Relaxed structures: Pmn21 Ag3PS4(100) on Ia-3 AgSbF6(100)

2 cells of Ag3PS4(100) on 1 of AgSbF6(100), with [01-1] along [001]; the film is strained by +4.5% and −1.1% in the plane and −1.6% along its normal. The learned potential PET-MAD placed the film on the substrate, for up to three pairs of terminations. DFT then relaxed up to 6 Å on each side of the interface, with the rest of the substrate held and the rest of the film rigid, and the same atoms of each slab alone.

The interface (52 Ag, 96 F, 12 P, 48 S and 16 Sb atoms), relaxed in r2SCAN+rVV10:
224
Lattice="9.5874 0 0 0 9.5874 0 0 0 56" pbc="T T F"
F 8.573 4.522 7.445
F 5.803 5.048 7.431
F 3.6 0.522 7.52
Ag 7.085 2.76 7.479
Ag 7.288 6.815 7.508
F 1.196 9.054 7.525
F 9.157 1.594 7.748
F 5.216 7.994 7.729
F 4.161 3.137 7.929
F 0.634 6.43 7.924
F 6.161 0.838 8.15
F 8.225 8.738 8.155
F 1.476 3.79 8.255
F 3.311 5.788 8.262
Sb 0.107 0.149 8.873
Sb 4.628 4.653 8.935
Sb 0.164 4.925 8.94
Sb 4.688 9.434 8.867
F 1.503 1.18 9.638
F 6.129 3.644 9.616
F 8.264 5.944 9.637
F 3.296 8.403 9.637
F 8.998 3.462 9.907
F 5.382 6.12 9.899
F 4.327 1.299 10.052
F 0.467 8.282 10.052
F 8.48 0.787 10.212
F 5.905 8.799 10.204
F 1.195 5.427 10.448
F 3.61 4.159 10.455
Ag 7.347 2.514 11.446
Ag 2.613 2.215 11.496
Ag 7.018 7.061 11.451
Ag 2.176 7.374 11.499
F 1.093 0.587 12.354
F 5.887 4.206 12.354
F 8.494 5.381 12.354
F 3.7 9 12.354
F 5.381 1.442 12.702
F 0.587 3.352 12.702
F 4.206 6.236 12.702
F 9 8.146 12.702
F 8.146 1.093 13.209
F 3.352 3.7 13.209
F 1.442 5.887 13.209
F 6.236 8.494 13.209
Sb 0 0 13.796
Sb 4.794 0 13.796
Sb 0 4.794 13.796
Sb 4.794 4.794 13.796
F 3.352 1.093 14.383
F 8.146 3.7 14.383
F 6.236 5.887 14.383
F 1.442 8.494 14.383
F 0.587 1.442 14.889
F 5.381 3.352 14.889
F 9 6.236 14.889
F 4.207 8.146 14.889
F 5.887 0.587 15.238
F 1.093 4.207 15.238
F 3.7 5.381 15.238
F 8.494 9 15.238
Ag 2.397 2.397 16.193
Ag 7.191 2.397 16.193
Ag 2.397 7.191 16.193
Ag 7.191 7.191 16.193
F 3.7 0.587 17.148
F 8.494 4.206 17.148
F 5.887 5.381 17.148
F 1.093 9 17.148
F 9 1.442 17.496
F 4.207 3.352 17.496
F 0.587 6.236 17.496
F 5.381 8.146 17.496
F 6.236 1.093 18.002
F 1.442 3.7 18.002
F 3.352 5.887 18.002
F 8.146 8.494 18.002
Sb 0 0 18.589
Sb 4.794 0 18.589
Sb 0 4.794 18.589
Sb 4.794 4.794 18.589
F 1.442 1.093 19.177
F 6.236 3.7 19.177
F 8.146 5.887 19.177
F 3.352 8.494 19.177
F 4.206 1.442 19.683
F 9 3.352 19.683
F 5.381 6.236 19.683
F 0.587 8.146 19.683
F 8.494 0.587 20.031
F 3.7 4.207 20.031
F 1.093 5.381 20.031
F 5.887 9 20.031
Ag 7.066 2.288 20.871
Ag 2.389 7.194 20.987
Ag 2.446 2.331 21.091
Ag 7.054 7.033 21.183
F 0.99 0.525 21.892
F 5.957 4.239 21.89
F 3.642 9.082 21.959
F 8.62 5.447 22.241
F 4.263 6.294 22.215
F 5.297 1.527 22.328
F 0.686 3.425 22.387
F 8.904 8.1 22.365
F 8.022 1.061 22.723
F 3.449 3.789 22.78
F 1.604 5.917 22.949
F 6.168 8.628 22.863
Sb 9.472 0.022 23.349
Sb 4.894 4.885 23.33
Sb 4.704 0.091 23.417
Sb 0.196 4.806 23.581
F 6.337 6.019 23.757
F 3.267 1.216 23.953
F 1.345 8.591 24.026
F 0.458 1.571 24.273
F 8.38 3.807 24.353
F 5.482 3.493 24.476
F 4.076 8.252 24.489
F 3.818 5.51 24.773
F 9.412 6.273 24.773
F 5.655 0.739 24.936
F 8.476 9.098 24.885
F 1.333 4.164 24.972
Ag 2.208 7.081 25.703
Ag 4.067 2.275 26.173
Ag 9.298 2.416 26.416
S 6.325 6.013 26.619
S 1.859 1.149 26.703
Ag 8.341 7.289 26.781
S 3.16 7.955 27.822
S 4.555 3.743 28.094
P 6.392 4.747 28.145
S 8.045 3.465 28.183
P 1.75 9.442 28.23
S 9.388 8.7 28.39
Ag 2.866 5.571 28.523
Ag 7.797 1.046 28.664
Ag 4.371 2.065 29.916
Ag 8.948 6.655 29.881
Ag 4.698 7.412 29.931
S 6.557 5.711 29.99
S 2.149 0.721 30.064
S 5.906 0.092 30.162
S 1.066 4.816 30.194
Ag 0.277 2.365 30.369
P 7.039 0.25 31.89
S 7.818 2.179 31.85
S 3.667 3.597 31.917
P 2.249 5.063 31.889
S 3.006 6.984 31.851
S 8.434 8.354 31.895
Ag 6.184 4.143 31.977
Ag 1.308 8.89 32.078
S 5.841 0.032 33.563
Ag 9.575 2.454 33.606
S 1.048 4.825 33.563
Ag 4.781 7.248 33.606
Ag 4.365 2.028 33.934
Ag 9.159 6.821 33.934
S 1.988 0.945 33.951
S 6.781 5.739 33.951
Ag 7.213 0.685 35.614
S 7.964 3.092 35.62
S 4.564 3.873 35.619
P 6.518 4.542 35.618
Ag 2.419 5.479 35.614
S 3.17 7.885 35.62
S 9.358 8.667 35.619
P 1.724 9.335 35.618
S 1.984 0.949 37.284
Ag 4.363 2.03 37.308
S 6.778 5.742 37.284
Ag 9.157 6.823 37.308
Ag 9.578 2.462 37.634
Ag 4.784 7.256 37.634
S 5.848 0.035 37.673
S 1.054 4.829 37.673
P 7.055 0.277 39.34
S 7.749 2.22 39.337
S 3.684 3.596 39.341
Ag 6.099 4.394 39.336
P 2.261 5.071 39.34
S 2.956 7.014 39.337
S 8.478 8.39 39.341
Ag 1.306 9.188 39.336
S 5.841 0.032 41.002
Ag 9.575 2.454 41.046
S 1.048 4.825 41.002
Ag 4.781 7.248 41.046
S 1.988 0.945 41.39
Ag 4.365 2.028 41.373
S 6.781 5.739 41.39
Ag 9.159 6.821 41.373
Ag 7.213 0.685 43.054
S 7.964 3.092 43.06
S 4.564 3.873 43.058
P 6.518 4.542 43.057
Ag 2.419 5.479 43.054
S 3.17 7.885 43.06
S 9.358 8.667 43.058
P 1.724 9.335 43.057
S 1.964 0.937 44.746
S 6.758 5.73 44.746
Ag 4.242 2.096 44.891
Ag 9.036 6.89 44.891
Ag 0.09 2.554 45
Ag 4.884 7.348 45
S 5.875 0.124 45.152
S 1.081 4.917 45.152
Ag 5.83 3.985 46.302
Ag 1.036 8.779 46.302
S 7.727 2.29 46.611
S 2.933 7.083 46.611
P 6.995 0.349 46.915
P 2.201 5.142 46.915
S 3.559 3.644 47.155
S 8.353 8.438 47.155
Ag 9.241 3.478 47.93
Ag 4.447 8.272 47.93
S 5.816 0.48 48.558
S 1.022 5.274 48.558

The strained slab of Pmn21 Ag3PS4(100) alone (36 Ag, 12 P and 48 S atoms), relaxed in r2SCAN+rVV10:
96
Lattice="9.5874 0 0 0 9.5874 0 0 0 35.84" pbc="T T F"
S 1.5 0.94 6.872
S 6.298 5.745 6.874
Ag 3.352 2.268 7.448
Ag 8.145 7.071 7.464
S 7.958 3.206 8.245
S 3.165 7.993 8.241
P 6.445 4.562 8.504
P 1.655 9.351 8.506
S 4.508 3.795 8.782
S 9.306 8.591 8.801
Ag 7.65 0.906 9.067
Ag 2.847 5.692 9.064
S 1.88 0.858 10.281
S 6.657 5.647 10.286
Ag 4.204 1.897 10.441
Ag 9.56 2.56 10.373
Ag 4.756 7.357 10.357
Ag 8.973 6.689 10.463
S 5.865 0.047 10.642
S 1.062 4.848 10.642
P 7.049 0.272 12.337
S 7.814 2.196 12.274
P 2.252 5.064 12.334
S 3.024 6.986 12.273
S 3.687 3.615 12.362
Ag 6.198 4.203 12.373
S 8.495 8.421 12.37
Ag 1.423 9.006 12.365
S 5.841 0.034 13.997
Ag 9.574 2.456 14.04
S 1.047 4.827 13.997
Ag 4.78 7.25 14.04
S 1.987 0.948 14.384
Ag 4.365 2.03 14.367
S 6.781 5.741 14.384
Ag 9.158 6.824 14.367
Ag 7.212 0.687 16.048
Ag 2.419 5.481 16.048
S 7.963 3.094 16.054
S 4.564 3.876 16.053
P 6.517 4.544 16.052
S 3.169 7.887 16.054
S 9.357 8.669 16.053
P 1.723 9.337 16.052
S 1.984 0.951 17.718
Ag 4.362 2.032 17.742
S 6.777 5.745 17.718
Ag 9.156 6.825 17.742
S 5.847 0.037 18.106
Ag 9.577 2.464 18.068
S 1.053 4.831 18.106
Ag 4.783 7.258 18.068
P 7.054 0.279 19.774
S 7.749 2.222 19.771
S 3.683 3.598 19.775
Ag 6.099 4.396 19.77
P 2.26 5.073 19.774
S 2.955 7.016 19.771
S 8.477 8.392 19.775
Ag 1.305 9.19 19.77
S 5.841 0.034 21.436
S 1.047 4.827 21.436
Ag 9.574 2.456 21.479
Ag 4.78 7.25 21.479
S 1.987 0.948 21.824
Ag 4.365 2.03 21.807
S 6.781 5.741 21.824
Ag 9.158 6.824 21.807
Ag 7.212 0.687 23.487
S 7.963 3.094 23.493
S 4.564 3.876 23.492
P 6.517 4.544 23.491
Ag 2.419 5.481 23.487
S 3.169 7.887 23.493
S 9.357 8.669 23.492
P 1.723 9.337 23.491
S 1.963 0.939 25.18
S 6.757 5.732 25.18
Ag 4.241 2.099 25.324
Ag 9.035 6.892 25.324
Ag 0.09 2.557 25.433
Ag 4.883 7.35 25.433
S 5.874 0.126 25.585
S 1.08 4.92 25.585
Ag 5.829 3.987 26.735
Ag 1.035 8.781 26.735
S 7.726 2.292 27.045
S 2.933 7.086 27.045
P 6.994 0.351 27.349
P 2.2 5.144 27.349
S 3.558 3.646 27.588
S 8.352 8.44 27.588
Ag 9.24 3.48 28.364
Ag 4.446 8.274 28.364
S 5.815 0.482 28.992
S 1.021 5.276 28.992
